Relaxed point defects in BSe (R3m)

Each is one defect in a periodic cell, named by the atoms that it adds and removes. Nearby atoms may have rearranged, and its site needn't be the most stable one. Unless it was free, the lattice is the bulk crystal's, which may come from another functional.

One B vacancy (B23Se24, charge -1), loosely relaxed in r2SCAN+rVV10:
47
Lattice="-4.856 -8.4109 0 -6.4747 -1.8691 7.1761 -6.4747 1.8691 -7.1761" pbc="T T T"
B -8.071 -0.88 -7.034
B -9.752 -3.827 -5.599
B -8.142 -0.966 -5.332
Se -11.333 -5.108 -5.13
Se -8.127 -4.692 -4.537
Se -9.789 -2.026 -4.534
Se -6.477 -1.894 -4.444
Se -4.75 0.862 -4.364
Se -8.251 0.791 -4.314
Se -6.498 -3.666 -0.972
Se -14.521 -6.527 -0.934
Se -11.337 -6.508 -0.909
Se -8.132 -6.535 -0.95
Se -9.746 -3.686 -0.88
Se -3.179 -3.622 -0.941
Se -8.11 -0.921 -0.896
Se -4.838 -0.913 -0.906
Se -12.939 -3.681 -0.837
Se -11.388 -0.818 -0.71
Se -1.536 -0.81 -0.69
B -6.51 -5.54 -0.122
B -11.336 -8.39 0.025
B -9.726 -5.581 0.032
B -8.103 -2.782 0.037
B -4.857 -2.781 0.008
B -14.546 -8.378 0.095
B -8.113 -8.384 0.096
B -4.85 -8.052 0.113
B -12.946 -5.572 0.055
B -11.345 -2.753 0.141
B -6.452 -5.672 1.576
B -11.333 -8.439 1.732
B -9.691 -5.632 1.74
B -8.087 -2.842 1.744
B -4.859 -2.834 1.716
B -14.565 -8.471 1.807
B -8.093 -8.477 1.806
B -12.96 -5.608 1.764
B -11.315 -2.784 1.845
Se -8.045 -6.571 2.627
Se -6.431 -3.842 2.614
Se -11.323 -6.574 2.666
Se -9.686 -3.802 2.695
Se -8.048 -0.974 2.677
Se -4.884 -0.964 2.668
Se -11.318 -8.266 6.058
B -9.673 -7.394 7.066

One B vacancy (B23Se24, charge -3), relaxed in r2SCAN+rVV10:
47
Lattice="-4.856 -8.4109 0 -6.4747 -1.8691 7.1761 -6.4747 1.8691 -7.1761" pbc="T T T"
B -9.788 -3.774 -5.44
B -8.095 -1.024 -5.447
Se -9.708 -1.908 -4.555
Se -8.116 -4.682 -4.503
Se -6.46 -1.952 -4.5
Se -11.363 -4.571 -4.428
Se -7.912 0.748 -4.424
Se -4.71 0.857 -4.353
Se -4.947 -6.486 -0.966
Se -8.103 -6.427 -0.968
Se -1.779 -1.098 -0.983
Se -4.963 -0.975 -1.05
Se -14.603 -6.583 -0.879
Se -11.321 -6.553 -0.935
Se -12.939 -3.792 -0.88
Se -3.263 -3.802 -0.93
Se -9.774 -3.676 -0.873
Se -6.495 -3.721 -0.899
Se -8.191 -0.913 -0.904
Se -11.492 -0.872 -0.717
B -5.14 -8.321 -0.08
B -4.89 -2.754 -0.052
B -6.463 -0.03 -0.062
B -12.942 -5.66 0.023
B -9.675 -5.61 0.003
B -3.305 -5.647 0.026
B -6.553 -5.546 0.037
B -14.574 -2.896 0.01
B -8.124 -2.768 0.022
B -14.629 -8.422 0.108
B -11.375 -2.779 0.114
B -6.455 -8.513 0.902
B -11.27 -8.42 1.642
B -12.945 -5.663 1.727
B -9.664 -5.623 1.715
B -8.082 -2.752 1.727
B -4.8 -2.76 1.651
B -14.58 -8.44 1.812
B -6.42 -5.537 1.758
B -11.314 -2.789 1.821
B -7.791 -8.3 1.867
Se -4.683 -0.854 2.48
Se -11.291 -6.581 2.619
Se -6.441 -3.626 2.637
Se -8.023 -6.467 2.747
Se -9.675 -3.775 2.671
Se -8.005 -0.906 2.655

One B vacancy (B23Se24, charge -2, atomic moments summing to 0.7 μB), loosely relaxed in r2SCAN+rVV10:
47
Lattice="-4.856 -8.4109 0 -6.4747 -1.8691 7.1761 -6.4747 1.8691 -7.1761" pbc="T T T"
B -9.785 -3.774 -5.434
B -8.097 -1.027 -5.444
Se -8.116 -4.689 -4.501
Se -11.371 -4.596 -4.466
Se -9.711 -1.908 -4.546
Se -6.462 -1.948 -4.498
Se -7.916 0.761 -4.447
Se -4.72 0.863 -4.367
Se -4.973 -0.982 -1.058
Se -4.943 -6.491 -0.969
Se -1.78 -1.105 -0.98
Se -14.602 -6.581 -0.883
Se -11.326 -6.549 -0.937
Se -8.098 -6.45 -0.911
Se -12.939 -3.795 -0.881
Se -3.261 -3.81 -0.934
Se -9.762 -3.683 -0.878
Se -6.503 -3.704 -0.919
Se -8.19 -0.913 -0.911
Se -11.482 -0.885 -0.729
B -5.129 -8.335 -0.091
B -6.474 -0.026 -0.058
B -12.947 -5.659 0.026
B -3.3 -5.652 0.028
B -9.694 -5.598 0.012
B -6.54 -5.552 0.04
B -14.575 -2.905 0.007
B -8.122 -2.764 0.022
B -4.869 -2.764 -0.042
B -14.629 -8.417 0.1
B -11.376 -2.789 0.113
B -6.443 -8.513 0.9
B -11.274 -8.414 1.647
B -12.948 -5.659 1.732
B -9.669 -5.617 1.73
B -8.081 -2.75 1.731
B -4.795 -2.757 1.659
B -14.58 -8.441 1.807
B -6.418 -5.51 1.769
B -11.313 -2.79 1.823
B -7.8 -8.294 1.866
Se -4.685 -0.848 2.476
Se -11.295 -6.576 2.626
Se -6.437 -3.616 2.642
Se -8.021 -6.458 2.744
Se -9.673 -3.771 2.674
Se -8.009 -0.903 2.654

One B vacancy (B23Se24, charge -4, atomic moments summing to 0.5 μB), loosely relaxed in r2SCAN+rVV10:
47
Lattice="-4.856 -8.4109 0 -6.4747 -1.8691 7.1761 -6.4747 1.8691 -7.1761" pbc="T T T"
B -9.783 -3.753 -5.438
B -8.087 -0.982 -5.444
Se -9.686 -1.895 -4.56
Se -8.109 -4.68 -4.509
Se -6.464 -1.931 -4.514
Se -11.351 -4.58 -4.449
Se -4.744 0.878 -4.386
Se -7.989 0.767 -4.304
Se -8.099 -6.429 -0.97
Se -4.934 -0.968 -1.026
Se -14.597 -6.574 -0.877
Se -11.317 -6.565 -0.927
Se -4.928 -6.495 -0.928
Se -12.946 -3.79 -0.87
Se -3.241 -3.786 -0.91
Se -9.77 -3.685 -0.874
Se -6.48 -3.721 -0.887
Se -8.178 -0.92 -0.888
Se -11.475 -0.876 -0.753
B -5.21 -8.328 -0.093
B -12.932 -5.656 0.025
B -9.667 -5.614 -0.001
B -6.548 -5.559 0.033
B -3.293 -5.621 0.033
B -14.576 -2.863 0.014
B -8.12 -2.774 0.028
B -4.878 -2.745 -0.035
B -6.443 -0.041 -0.043
B -14.633 -8.427 0.093
B -11.37 -2.763 0.089
B -6.498 -8.541 0.876
B -11.266 -8.43 1.661
B -12.938 -5.651 1.729
B -9.665 -5.618 1.708
B -6.424 -5.562 1.75
B -8.081 -2.763 1.735
B -4.807 -2.764 1.671
B -14.596 -8.44 1.796
B -11.319 -2.768 1.798
B -7.772 -8.355 1.879
Se -4.712 -0.88 2.53
Se -11.292 -6.577 2.622
Se -6.444 -3.653 2.639
Se -8.021 -0.906 2.65
Se -8.043 -6.488 2.71
Se -9.695 -3.771 2.661
Se -8.185 -2.969 6.078

One Se vacancy (B24Se23, charge +2), relaxed in r2SCAN+rVV10:
47
Lattice="-4.856 -8.4109 0 -6.4747 -1.8691 7.1761 -6.4747 1.8691 -7.1761" pbc="T T T"
B -11.327 -6.544 -7.16
B -11.33 -6.537 -5.45
B -9.714 -3.733 -5.447
B -8.099 -0.918 -5.441
Se -11.321 -4.68 -4.513
Se -8.104 -4.676 -4.492
Se -9.705 -1.869 -4.511
Se -6.478 -1.857 -4.494
Se -8.083 0.939 -4.505
Se -4.851 0.938 -4.506
Se -14.527 -6.558 -0.951
Se -4.84 -6.556 -0.942
Se -8.114 -6.547 -0.946
Se -9.734 -3.764 -0.946
Se -12.932 -3.745 -0.944
Se -6.458 -3.75 -0.934
Se -3.23 -3.731 -0.944
Se -11.314 -0.947 -0.92
Se -8.082 -0.922 -0.943
Se -4.857 -0.906 -0.944
Se -1.627 -0.917 -0.931
B -14.562 -8.409 0.039
B -8.098 -8.397 0.041
B -6.434 -5.598 0.014
B -3.266 -5.58 0.014
B -11.33 -2.808 0.045
B -8.054 -2.825 0.017
B -4.851 -2.831 0.015
B -1.657 -2.77 0.02
B -13.296 -5.404 0.117
B -9.375 -5.417 0.114
B -6.468 -0.379 0.113
B -14.567 -8.405 1.746
B -11.326 -8.438 1.738
B -8.089 -8.405 1.749
B -12.993 -5.579 1.746
B -9.675 -5.585 1.74
B -6.466 -5.609 1.731
B -8.094 -2.8 1.738
B -4.847 -2.8 1.73
B -11.332 -2.8 1.752
Se -11.329 -6.535 2.526
Se -8.076 -6.546 2.678
Se -9.707 -3.731 2.682
Se -6.463 -3.74 2.654
Se -8.093 -0.936 2.677
Se -4.84 -0.939 2.678

One Se vacancy (B24Se23, charge -2, atomic moments summing to 1 μB), loosely relaxed in r2SCAN+rVV10:
47
Lattice="-4.856 -8.4109 0 -6.4747 -1.8691 7.1761 -6.4747 1.8691 -7.1761" pbc="T T T"
B -11.331 -6.541 -7.168
B -8.075 -0.919 -7.167
B -11.325 -6.54 -5.462
B -9.694 -3.755 -5.469
B -8.079 -0.928 -5.461
Se -11.329 -4.674 -4.535
Se -8.092 -4.686 -4.493
Se -9.701 -1.881 -4.534
Se -6.462 -1.856 -4.499
Se -8.088 0.936 -4.524
Se -4.852 0.943 -4.51
Se -4.851 -6.557 -0.927
Se -14.516 -6.536 -0.89
Se -8.149 -6.514 -0.893
Se -12.931 -3.775 -0.885
Se -9.738 -3.785 -0.906
Se -3.206 -3.763 -0.921
Se -6.484 -3.729 -0.922
Se -11.311 -0.942 -0.904
Se -8.049 -0.876 -0.901
Se -4.881 -0.912 -0.895
Se -1.636 -0.911 -0.926
B -14.538 -8.397 0.027
B -8.119 -8.386 0.021
B -16.159 -5.64 -0.003
B -6.505 -5.614 -0.003
B -11.327 -2.819 0.025
B -8.131 -2.765 -0.006
B -4.832 -2.806 0.001
B -13.07 -5.524 0.088
B -9.594 -5.514 0.086
B -6.458 -0.159 0.087
B -14.557 -8.405 1.735
B -11.323 -8.435 1.722
B -8.103 -8.397 1.731
B -12.948 -5.598 1.727
B -9.703 -5.584 1.718
B -6.491 -5.604 1.706
B -11.329 -2.802 1.734
B -8.109 -2.783 1.707
B -4.845 -2.803 1.707
Se -6.475 -3.736 2.645
Se -11.325 -6.547 2.702
Se -8.079 -6.545 2.679
Se -9.712 -3.722 2.673
Se -8.095 -0.941 2.682
Se -4.836 -0.95 2.68

One Se vacancy (B24Se23, charge -4), loosely relaxed in r2SCAN+rVV10:
47
Lattice="-4.856 -8.4109 0 -6.4747 -1.8691 7.1761 -6.4747 1.8691 -7.1761" pbc="T T T"
B -9.75 -3.795 -7.073
B -11.356 -6.558 -6.997
B -7.933 -1.826 -5.692
B -11.364 -6.528 -5.287
B -9.79 -3.858 -5.344
Se -8.035 -4.628 -4.568
Se -9.639 -1.997 -4.529
Se -6.284 -1.861 -4.45
Se -4.789 0.91 -4.505
Se -11.248 -4.766 -4.345
Se -8.122 1.034 -4.338
Se -12.878 -3.685 -1.087
Se -8.11 -6.608 -1.019
Se -9.645 -3.646 -0.962
Se -14.617 -6.547 -0.941
Se -11.299 -6.454 -0.862
Se -3.243 -3.818 -0.917
Se -6.478 -3.7 -0.92
Se -4.816 -0.958 -0.861
Se -11.333 -0.887 -0.852
Se -8.059 -0.862 -0.923
Se -4.931 -6.571 -0.781
Se -1.609 -0.992 -0.762
B -12.959 -5.523 -0.083
B -14.534 -8.374 0.039
B -6.638 -5.575 0.023
B -9.648 -5.522 -0.038
B -14.497 -2.946 -0.003
B -11.292 -2.786 -0.002
B -4.821 -2.846 0.041
B -8.093 -8.42 0.105
B -8.059 -2.669 0.063
B -6.426 -0.124 0.138
B -13.533 -5.156 1.43
B -7.306 -5.259 1.516
B -9.026 -5.235 1.48
B -11.259 -8.694 1.712
B -14.519 -8.359 1.744
B -4.786 -2.897 1.741
B -11.252 -2.797 1.708
B -8.074 -8.42 1.821
B -8.033 -2.595 1.78
Se -9.656 -3.707 2.638
Se -6.511 -3.727 2.642
Se -4.84 -1.03 2.666
Se -8.045 -0.802 2.702
Se -8.265 -6.619 2.768

One Se vacancy (B24Se23, charge +1, atomic moments summing to 0.4 μB), relaxed in r2SCAN+rVV10:
47
Lattice="-4.856 -8.4109 0 -6.4747 -1.8691 7.1761 -6.4747 1.8691 -7.1761" pbc="T T T"
B -11.331 -6.542 -7.163
B -11.33 -6.541 -5.455
B -9.705 -3.74 -5.453
B -8.09 -0.924 -5.446
Se -11.321 -4.681 -4.523
Se -8.094 -4.681 -4.496
Se -9.703 -1.872 -4.521
Se -6.467 -1.859 -4.496
Se -8.084 0.935 -4.51
Se -4.854 0.938 -4.506
Se -14.528 -6.557 -0.927
Se -4.842 -6.555 -0.943
Se -8.12 -6.534 -0.929
Se -12.927 -3.756 -0.929
Se -9.744 -3.772 -0.931
Se -6.465 -3.744 -0.933
Se -3.227 -3.739 -0.937
Se -11.318 -0.942 -0.919
Se -8.071 -0.903 -0.929
Se -4.862 -0.908 -0.929
Se -1.625 -0.926 -0.935
B -14.558 -8.412 0.037
B -8.1 -8.396 0.034
B -6.456 -5.605 0.007
B -3.25 -5.599 0.01
B -11.327 -2.803 0.039
B -8.071 -2.81 0.012
B -4.847 -2.818 0.009
B -1.645 -2.778 0.018
B -9.49 -5.466 0.094
B -13.218 -5.441 0.115
B -6.472 -0.248 0.089
B -14.563 -8.412 1.743
B -11.323 -8.424 1.739
B -8.09 -8.405 1.739
B -9.694 -5.594 1.74
B -6.468 -5.607 1.721
B -11.326 -2.798 1.745
B -8.094 -2.799 1.729
B -4.849 -2.801 1.723
B -12.964 -5.592 1.756
Se -11.327 -6.539 2.601
Se -8.077 -6.544 2.671
Se -9.706 -3.733 2.681
Se -6.467 -3.74 2.652
Se -8.089 -0.939 2.679
Se -4.838 -0.942 2.677

One Se vacancy (B24Se23, charge -1, atomic moments summing to 0.5 μB), loosely relaxed in r2SCAN+rVV10:
47
Lattice="-4.856 -8.4109 0 -6.4747 -1.8691 7.1761 -6.4747 1.8691 -7.1761" pbc="T T T"
B -11.324 -6.537 -7.168
B -8.081 -0.925 -7.163
B -11.328 -6.532 -5.46
B -9.702 -3.754 -5.459
B -8.082 -0.924 -5.452
Se -11.33 -4.673 -4.511
Se -8.101 -4.683 -4.475
Se -9.7 -1.882 -4.523
Se -6.467 -1.853 -4.486
Se -8.082 0.939 -4.513
Se -4.85 0.942 -4.522
Se -14.522 -6.535 -0.896
Se -8.14 -6.528 -0.908
Se -4.853 -6.543 -0.926
Se -12.941 -3.767 -0.9
Se -9.763 -3.82 -0.916
Se -3.218 -3.754 -0.923
Se -6.473 -3.735 -0.929
Se -11.298 -0.943 -0.901
Se -8.023 -0.859 -0.908
Se -4.867 -0.913 -0.904
Se -1.624 -0.924 -0.915
B -14.531 -8.393 0.027
B -8.1 -8.394 0.023
B -16.169 -5.629 0.006
B -6.488 -5.614 -0.001
B -11.332 -2.82 0.026
B -8.098 -2.789 0.003
B -4.837 -2.809 0.004
B -9.652 -5.588 0.051
B -13.128 -5.495 0.106
B -6.433 -0.073 0.06
B -14.554 -8.401 1.734
B -11.314 -8.394 1.727
B -8.093 -8.403 1.731
B -12.977 -5.588 1.743
B -9.719 -5.618 1.718
B -6.478 -5.608 1.71
B -11.33 -2.802 1.735
B -8.094 -2.798 1.71
B -4.844 -2.806 1.715
Se -6.464 -3.743 2.65
Se -11.327 -6.536 2.68
Se -8.082 -6.546 2.671
Se -9.709 -3.742 2.663
Se -8.082 -0.94 2.666
Se -4.839 -0.945 2.672

One Se vacancy (B24Se23, charge -3, atomic moments summing to 0.5 μB), loosely relaxed in r2SCAN+rVV10:
47
Lattice="-4.856 -8.4109 0 -6.4747 -1.8691 7.1761 -6.4747 1.8691 -7.1761" pbc="T T T"
B -9.76 -3.794 -7.062
B -11.355 -6.556 -6.994
B -7.929 -1.831 -5.688
B -11.364 -6.516 -5.281
B -9.799 -3.852 -5.332
Se -8.042 -4.626 -4.547
Se -9.646 -1.975 -4.527
Se -4.79 0.914 -4.511
Se -6.271 -1.865 -4.448
Se -11.255 -4.758 -4.322
Se -8.119 1.042 -4.337
Se -12.864 -3.711 -1.088
Se -8.104 -6.62 -1.026
Se -9.654 -3.655 -0.973
Se -14.622 -6.548 -0.932
Se -3.25 -3.817 -0.916
Se -6.476 -3.711 -0.919
Se -4.816 -0.958 -0.873
Se -11.338 -0.892 -0.863
Se -8.06 -0.873 -0.919
Se -4.935 -6.573 -0.774
Se -11.298 -6.521 -0.815
Se -1.596 -1.002 -0.77
B -12.983 -5.536 -0.062
B -14.545 -8.379 0.04
B -6.637 -5.589 0.021
B -9.623 -5.537 -0.034
B -14.494 -2.963 -0.008
B -11.299 -2.786 -0.006
B -4.83 -2.842 0.035
B -8.069 -2.713 0.039
B -11.283 -8.401 0.082
B -8.079 -8.433 0.098
B -7.304 -5.277 1.519
B -13.535 -5.167 1.452
B -9.025 -5.238 1.485
B -11.248 -8.578 1.721
B -14.523 -8.349 1.745
B -4.801 -2.896 1.735
B -11.255 -2.791 1.704
B -8.065 -8.423 1.813
B -8.044 -2.645 1.767
Se -9.624 -3.665 2.618
Se -6.511 -3.738 2.637
Se -4.834 -1.026 2.671
Se -8.027 -0.804 2.691
Se -8.279 -6.62 2.771

One interstitial B atom (B25Se24, charge +3), loosely relaxed in r2SCAN+rVV10:
49
Lattice="-4.856 -8.4109 0 -6.4747 -1.8691 7.1761 -6.4747 1.8691 -7.1761" pbc="T T T"
B -11.352 -6.538 -5.437
B -9.726 -3.736 -5.444
B -8.107 -0.913 -5.433
Se -11.33 -4.68 -4.492
Se -8.12 -4.701 -4.509
Se -9.696 -1.874 -4.496
Se -6.511 -1.904 -4.467
Se -8.09 0.944 -4.481
Se -4.858 0.902 -4.548
Se -12.99 -3.773 -0.954
Se -9.602 -3.672 -0.956
Se -14.592 -6.565 -0.926
Se -4.856 -6.551 -0.927
Se -11.356 -6.534 -0.94
Se -8.096 -6.524 -0.871
Se -6.414 -3.725 -0.931
Se -3.22 -3.737 -0.924
Se -11.333 -0.97 -0.879
Se -8.048 -0.907 -0.933
Se -4.838 -0.92 -0.917
Se -1.614 -0.927 -0.921
B -11.303 -8.394 0.026
B -8.092 -8.405 0.023
B -4.871 -8.406 0.021
B -12.988 -5.626 0.015
B -9.803 -5.617 -0.028
B -6.459 -5.584 0.019
B -3.248 -5.606 0.011
B -11.418 -2.88 -0.03
B -4.814 -2.783 0.021
B -1.633 -2.788 0.024
B -7.939 -2.719 0.025
B -9.705 -0.021 0.009
B -10.369 -4.109 0.88
B -14.561 -8.434 1.735
B -11.302 -8.397 1.741
B -8.092 -8.405 1.749
B -12.984 -5.628 1.741
B -6.462 -5.584 1.741
B -4.815 -2.782 1.742
B -7.941 -2.719 1.74
B -9.808 -5.616 1.787
B -11.415 -2.877 1.786
Se -8.099 -6.52 2.635
Se -11.358 -6.537 2.701
Se -9.604 -3.672 2.718
Se -6.412 -3.727 2.691
Se -8.055 -0.905 2.693
Se -4.838 -0.925 2.688

One interstitial B atom (B25Se24, charge -1), loosely relaxed in r2SCAN+rVV10:
49
Lattice="-4.856 -8.4109 0 -6.4747 -1.8691 7.1761 -6.4747 1.8691 -7.1761" pbc="T T T"
B -9.694 -3.758 -7.079
B -8.16 -0.977 -5.494
B -11.346 -6.524 -5.439
B -9.694 -3.8 -5.369
Se -11.367 -4.674 -4.494
Se -9.746 -1.897 -4.51
Se -6.616 -1.821 -4.467
Se -8.109 0.872 -4.537
Se -4.891 0.934 -4.52
Se -8.22 -4.775 -4.328
Se -13.017 -3.722 -1.072
Se -11.323 -0.815 -0.986
Se -11.265 -6.591 -0.933
Se -8.073 -6.576 -0.911
Se -4.843 -6.531 -0.889
Se -6.532 -3.754 -0.876
Se -3.284 -3.786 -0.9
Se -8.124 -0.969 -0.852
Se -4.869 -0.979 -0.904
Se -1.626 -0.95 -0.933
Se -14.485 -6.512 -0.789
Se -9.747 -3.75 -0.846
B -11.592 -2.652 -0.085
B -4.866 -8.39 0.02
B -6.481 -5.623 0.038
B -12.805 -5.517 0.002
B -4.895 -2.84 0.037
B -1.668 -2.833 -0.026
B -6.495 -0.038 0.041
B -3.239 -0.038 0.011
B -14.566 -8.387 0.092
B -9.674 -5.658 0.072
B -8.157 -2.833 0.101
B -12.175 -5.173 1.52
B -11.767 -2.508 1.549
B -11.363 -8.466 1.747
B -8.074 -8.492 1.712
B -6.476 -5.653 1.742
B -11.076 -3.927 1.749
B -4.882 -2.85 1.739
B -14.621 -8.392 1.799
B -9.601 -5.805 1.805
B -8.114 -2.85 1.814
Se -8.011 -6.705 2.68
Se -11.309 -6.633 2.685
Se -6.473 -3.778 2.677
Se -8.129 -0.976 2.707
Se -4.862 -0.986 2.661
Se -9.49 -4.022 2.917

One interstitial B atom (B25Se24, charge -3), loosely relaxed in r2SCAN+rVV10:
49
Lattice="-4.856 -8.4109 0 -6.4747 -1.8691 7.1761 -6.4747 1.8691 -7.1761" pbc="T T T"
B -11.326 -6.533 -7.101
B -9.728 -3.745 -7.086
B -8.067 -0.951 -5.479
B -11.287 -6.562 -5.419
B -9.722 -3.756 -5.394
Se -6.411 -1.864 -4.589
Se -4.822 0.853 -4.557
Se -11.361 -4.686 -4.503
Se -8.07 -4.693 -4.529
Se -9.72 -1.858 -4.531
Se -8.107 0.922 -4.541
Se -9.717 -3.738 -1.141
Se -11.366 -6.563 -0.987
Se -8.075 -6.575 -1.011
Se -6.452 -3.766 -1.005
Se -12.986 -3.749 -0.992
Se -11.348 -0.902 -0.961
Se -8.093 -0.904 -0.979
Se -4.84 -6.555 -0.885
Se -14.593 -6.543 -0.898
Se -3.24 -3.788 -0.917
Se -4.907 -0.919 -0.93
Se -1.569 -0.919 -0.915
B -9.722 -5.617 -0.131
B -11.343 -2.801 -0.113
B -8.096 -2.8 -0.126
B -11.356 -8.393 0.032
B -12.953 -5.601 -0.012
B -6.493 -5.61 -0.018
B -4.871 -2.807 -0.021
B -1.626 -2.802 -0.007
B -9.718 -0.016 0.001
B -3.245 -0.003 -0.02
B -9.728 -5.411 1.547
B -8.28 -2.9 1.543
B -11.155 -2.913 1.563
B -14.571 -8.441 1.718
B -11.395 -8.38 1.715
B -8.114 -8.377 1.683
B -12.938 -5.593 1.701
B -6.51 -5.601 1.695
B -4.909 -2.82 1.682
B -9.71 -3.761 2.062
Se -11.299 -6.492 2.596
Se -8.155 -6.495 2.576
Se -6.551 -3.734 2.574
Se -8.121 -1.011 2.601
Se -4.876 -0.936 2.612
Se -9.69 -3.709 4.059

One interstitial B atom (B25Se24, charge +2, atomic moments summing to 0.6 μB), loosely relaxed in r2SCAN+rVV10:
49
Lattice="-4.856 -8.4109 0 -6.4747 -1.8691 7.1761 -6.4747 1.8691 -7.1761" pbc="T T T"
B -9.719 -3.734 -7.159
B -11.345 -6.533 -5.447
B -9.72 -3.732 -5.45
B -8.104 -0.918 -5.438
Se -11.325 -4.672 -4.499
Se -8.118 -4.697 -4.499
Se -9.696 -1.872 -4.493
Se -6.498 -1.899 -4.477
Se -8.083 0.938 -4.489
Se -4.853 0.918 -4.531
Se -9.615 -3.681 -0.951
Se -14.591 -6.566 -0.93
Se -11.353 -6.537 -0.932
Se -8.088 -6.53 -0.896
Se -4.855 -6.538 -0.929
Se -12.975 -3.766 -0.941
Se -6.42 -3.725 -0.93
Se -3.222 -3.735 -0.924
Se -11.326 -0.951 -0.892
Se -8.05 -0.913 -0.927
Se -4.836 -0.924 -0.917
Se -1.615 -0.934 -0.923
B -11.306 -8.393 0.027
B -8.088 -8.402 0.028
B -4.87 -8.398 0.02
B -12.989 -5.626 0.02
B -9.787 -5.636 -0.001
B -6.463 -5.585 0.024
B -11.414 -2.85 -0.012
B -4.82 -2.785 0.029
B -1.633 -2.79 0.027
B -7.967 -2.734 0.025
B -9.698 -0.012 0.022
B -10.418 -4.139 0.881
B -14.554 -8.426 1.733
B -11.305 -8.395 1.738
B -8.086 -8.403 1.74
B -12.984 -5.627 1.736
B -6.464 -5.586 1.735
B -4.82 -2.783 1.74
B -7.967 -2.733 1.739
B -9.789 -5.635 1.76
B -11.414 -2.851 1.768
Se -11.353 -6.536 2.694
Se -8.087 -6.527 2.658
Se -9.615 -3.681 2.711
Se -6.421 -3.728 2.692
Se -8.055 -0.911 2.692
Se -4.837 -0.923 2.688

One interstitial B atom (B25Se24, charge -2, atomic moments summing to 0.6 μB), loosely relaxed in r2SCAN+rVV10:
49
Lattice="-4.856 -8.4109 0 -6.4747 -1.8691 7.1761 -6.4747 1.8691 -7.1761" pbc="T T T"
B -11.315 -6.534 -7.134
B -9.726 -3.75 -7.119
B -8.076 -0.957 -5.472
B -11.298 -6.557 -5.445
B -9.72 -3.759 -5.421
Se -6.416 -1.871 -4.599
Se -8.103 0.921 -4.552
Se -4.832 0.87 -4.572
Se -11.355 -4.689 -4.523
Se -8.074 -4.693 -4.536
Se -9.719 -1.873 -4.532
Se -9.716 -3.749 -1.109
Se -11.356 -6.566 -0.984
Se -8.084 -6.581 -1.003
Se -12.974 -3.753 -0.98
Se -6.462 -3.767 -0.988
Se -11.339 -0.92 -0.966
Se -8.099 -0.92 -0.975
Se -4.845 -6.557 -0.915
Se -14.589 -6.547 -0.917
Se -3.243 -3.779 -0.922
Se -4.908 -0.94 -0.907
Se -1.572 -0.936 -0.897
B -9.722 -5.615 -0.105
B -11.328 -2.812 -0.098
B -8.112 -2.812 -0.105
B -11.365 -8.396 0.016
B -12.955 -5.609 -0.021
B -6.492 -5.621 -0.027
B -14.572 -2.818 -0.002
B -4.876 -2.824 -0.007
B -9.719 -0.014 -0.008
B -3.249 -0.009 -0.018
B -9.729 -5.438 1.588
B -11.167 -2.888 1.592
B -8.267 -2.877 1.584
B -14.57 -8.43 1.707
B -11.379 -8.386 1.705
B -8.114 -8.392 1.69
B -12.945 -5.604 1.689
B -6.501 -5.612 1.684
B -4.897 -2.826 1.697
B -9.71 -3.776 2.095
Se -11.299 -6.5 2.582
Se -8.149 -6.503 2.568
Se -6.548 -3.742 2.57
Se -8.111 -0.993 2.595
Se -4.876 -0.943 2.616
Se -9.707 -3.471 4.044

One interstitial Se atom (B24Se25, charge -2), loosely relaxed in r2SCAN+rVV10:
49
Lattice="-4.856 -8.4109 0 -6.4747 -1.8691 7.1761 -6.4747 1.8691 -7.1761" pbc="T T T"
B -9.739 -3.732 -7.129
B -11.294 -6.416 -7.043
B -8.058 -1.468 -5.473
B -9.734 -3.721 -5.427
B -11.333 -6.449 -5.342
Se -8.072 -4.678 -4.545
Se -11.331 -4.63 -4.452
Se -9.718 -1.9 -4.481
Se -6.385 -1.906 -4.493
Se -4.84 0.946 -4.526
Se -8.12 1.084 -4.407
Se -11.307 -6.566 -0.984
Se -12.926 -3.767 -1.004
Se -3.222 -3.814 -0.954
Se -9.718 -3.696 -1.005
Se -6.413 -3.714 -0.97
Se -8.073 -0.904 -0.989
Se -4.864 -6.555 -0.901
Se -14.579 -6.533 -0.921
Se -8.071 -6.501 -0.943
Se -11.389 -0.875 -0.941
Se -4.796 -0.88 -0.915
Se -1.627 -0.914 -0.305
B -9.715 -5.578 -0.081
B -11.376 -2.75 -0.073
B -8.059 -2.771 -0.096
B -11.297 -8.393 -0.022
B -12.94 -5.581 -0.016
B -6.46 -5.565 0.004
B -4.775 -2.765 -0.034
B -9.72 0.009 -0.033
B -14.539 -3.434 0.138
B -8.142 -8.252 0.15
B -9.722 -5.582 1.614
B -8.045 -2.763 1.6
B -11.387 -2.736 1.625
B -14.566 -8.397 1.676
B -11.306 -8.39 1.669
B -12.929 -5.582 1.689
B -6.455 -5.559 1.71
B -4.774 -2.757 1.664
B -8.12 -8.266 1.851
Se -9.745 -3.698 2.393
Se -11.286 -6.557 2.601
Se -6.402 -3.68 2.556
Se -8.065 -0.905 2.571
Se -8.128 -6.383 2.685
Se -4.857 -0.913 2.666
Se -8.62 -3.155 4.723
